Relaxed point defects in Nb3InO9 (Cc)

Each is one defect in a periodic cell, named by the atoms that it adds and removes. Nearby atoms may have rearranged, and its site needn't be the most stable one. Unless it was free, the lattice is the bulk crystal's, which may come from another functional.

One Nb vacancy (In8Nb23O72, net moment 1 μB), relaxed in r2SCAN:
103
Lattice="3.4412 0 -10.7764 -1.7206 -9.8287 5.3882 -8.6582 12.2859 -10.8126" pbc="T T T"
O -4.699 10.073 -18.982
O -3.761 7.672 -18.109
Nb -4.654 6.139 -17.42
O -5.557 9.589 -16.287
O -5.443 4.639 -16.226
O -4.606 7.107 -15.411
Nb -5.508 8.644 -14.753
Nb -5.476 3.672 -14.727
In -2.826 6.152 -14.657
O -3.802 4.427 -13.974
O -0.84 5.177 -13.908
O -6.388 10.104 -13.569
O -6.38 5.137 -13.545
O 0.257 2.611 -13.214
O -2.411 2.058 -12.702
O -5.436 2.73 -12.724
O -5.443 7.658 -12.74
Nb -6.377 1.21 -12.081
Nb -0.807 1.262 -12.103
Nb -6.347 6.135 -12.058
In -3.647 -1.208 -12.045
In -3.657 3.694 -12.001
O 1.023 0.349 -11.62
O -4.696 0.463 -11.327
O -4.689 5.384 -11.284
O -1.713 -0.253 -11.239
O -1.773 4.655 -11.242
O -7.265 9.586 -10.889
O -7.27 4.709 -10.837
O -0.488 2.185 -10.455
O -0.615 -2.76 -10.439
O -6.335 2.201 -10.055
O -3.297 -2.043 -10.045
O -3.255 2.838 -10.039
O -6.285 7.109 -10.037
Nb 1.24 1.106 -9.641
Nb -1.74 -1.23 -9.413
In -4.549 1.235 -9.379
Nb -1.703 3.725 -9.367
Nb -7.192 8.638 -9.374
Nb -7.219 3.731 -9.338
In -4.525 6.141 -9.316
O 0.153 -0.33 -8.963
O -5.553 -0.44 -8.624
O -2.602 0.282 -8.564
O -5.57 4.466 -8.573
O -2.614 5.199 -8.59
O 1.136 -2.825 -8.12
O -8.173 5.142 -8.137
O -1.429 -2.118 -7.767
O -1.482 2.756 -7.755
O -4.146 -2.816 -7.361
O -4.218 2.094 -7.391
O -7.159 2.759 -7.325
Nb 0.522 -1.404 -7.029
O 2.118 -0.519 -6.819
Nb -2.705 1.262 -6.755
Nb -2.534 -3.719 -6.65
In -5.374 -1.227 -6.652
Nb -8.061 1.223 -6.661
O 1.959 -5.675 -6.581
In -5.416 3.74 -6.563
O 1.064 -6.751 -6.487
O -0.72 0.228 -6.322
O -0.867 -4.417 -6.115
O -3.501 -0.213 -5.895
O -6.396 0.467 -5.917
O -3.484 4.642 -5.924
O -6.412 5.451 -5.888
O 0.282 -2.168 -5.401
O 0.545 -6.836 -5.301
O -2.229 2.076 -5.095
O -2.387 -2.645 -5.037
O -4.923 2.872 -4.672
O -5.032 -2.016 -4.634
Nb -0.446 0.978 -4.638
O -7.993 2.155 -4.622
Nb -0.428 -3.73 -4.302
O 1.249 -9.272 -4.095
O 1.252 -4.338 -3.994
Nb -3.454 -1.248 -3.976
In -6.172 1.25 -3.951
Nb -3.322 3.7 -3.896
O -1.629 -5.2 -3.566
O -1.597 -0.163 -3.55
O -7.262 -0.442 -3.23
O -4.346 0.266 -3.167
O -0.623 -7.573 -2.807
O -0.67 -2.614 -2.781
O -3.201 -2.091 -2.337
O -5.861 -2.85 -1.963
Nb -1.258 -6.123 -1.585
Nb -1.234 -1.223 -1.558
O 0.403 -5.424 -1.366
Nb -4.309 -3.716 -1.268
O 0.421 -0.491 -1.33
O -2.453 -4.597 -0.972
O -1.473 -7.139 -0.054
O -1.471 -2.257 -0.06
Nb -2.099 -3.82 1.065
O -0.512 -9.269 1.347
O -0.429 -4.468 1.321
O -3.313 -5.238 1.492
